Relaxed crystal structures

TiMn2N (I4/mmm), relaxed in r2SCAN:
{"group": "I4/mmm", "cell": {"a": 3.008, "c": 31.531}, "sites": [["Ti", "2a", 0, 0, 0], ["N", "2b", 0, 0, 0.5], ["N", "4e", 0, 0, 0.0658], ["Ti", "4e", 0, 0, 0.4329], ["Mn", "4e", 0, 0, 0.1266], ["Mn", "4e", 0, 0, 0.3282], ["Mn", "4e", 0, 0, 0.2232]]}

CrTiN2 (R-3m), relaxed in PBEsol:
{"group": "R-3m", "cell": {"a": 2.978, "c": 13.819}, "sites": [["Cr", "3a", 0, 0, 0], ["Ti", "3b", 0, 0, 0.5], ["N", "6c", 0, 0, 0.2527]]}

CoTi2N2 (P4/nmm), relaxed in r2SCAN:
{"group": "P4/nmm", "origin": 2, "cell": {"a": 2.966, "c": 11.307}, "sites": [["Co", "2c", 0.25, 0.25, 0.0536], ["N", "2c", 0.25, 0.25, 0.2249], ["Ti", "2c", 0.25, 0.25, 0.4048], ["N", "2c", 0.25, 0.25, 0.5961], ["Ti", "2c", 0.25, 0.25, 0.7871]]}

Fe2Ti4N3 (P4/mmm), relaxed in PBEsol:
{"group": "P4/mmm", "cell": {"a": 2.94, "c": 10.581}, "sites": [["Ti", "1a", 0, 0, 0], ["N", "1c", 0.5, 0.5, 0], ["N", "2g", 0, 0, 0.1919], ["Ti", "2h", 0.5, 0.5, 0.2048], ["Fe", "2g", 0, 0, 0.3688], ["Ti", "1d", 0.5, 0.5, 0.5]]}

MnTiN (P4/mmm), relaxed in r2SCAN:
{"group": "P4/mmm", "cell": {"a": 3.005, "c": 10.827}, "sites": [["Ti", "1a", 0, 0, 0], ["N", "1c", 0.5, 0.5, 0], ["N", "2g", 0, 0, 0.1922], ["Ti", "2h", 0.5, 0.5, 0.1948], ["Mn", "2g", 0, 0, 0.3681], ["Mn", "1d", 0.5, 0.5, 0.5]]}

Co2Ti4N3 (P4/mmm), relaxed in PBEsol:
{"group": "P4/mmm", "cell": {"a": 2.962, "c": 10.485}, "sites": [["Ti", "1a", 0, 0, 0], ["N", "1c", 0.5, 0.5, 0], ["N", "2g", 0, 0, 0.196], ["Ti", "2h", 0.5, 0.5, 0.2018], ["Co", "2g", 0, 0, 0.3732], ["Ti", "1d", 0.5, 0.5, 0.5]]}

Co5Ti7N6 (P4/mmm), relaxed in r2SCAN:
{"group": "P4/mmm", "cell": {"a": 4.17, "c": 10.728}, "sites": [["Ti", "2f", 0, 0.5, 0], ["N", "1a", 0, 0, 0], ["N", "1c", 0.5, 0.5, 0], ["N", "4i", 0, 0.5, 0.1914], ["Ti", "2g", 0, 0, 0.2036], ["Ti", "2h", 0.5, 0.5, 0.2092], ["Co", "4i", 0, 0.5, 0.3711], ["Ti", "1b", 0, 0, 0.5], ["Co", "1d", 0.5, 0.5, 0.5]]}

MnTiN (P4/mmm), relaxed in PBEsol:
{"group": "P4/mmm", "cell": {"a": 2.911, "c": 10.495}, "sites": [["Ti", "1a", 0, 0, 0], ["N", "1c", 0.5, 0.5, 0], ["N", "2g", 0, 0, 0.1951], ["Ti", "2h", 0.5, 0.5, 0.2074], ["Mn", "2g", 0, 0, 0.3741], ["Mn", "1d", 0.5, 0.5, 0.5]]}
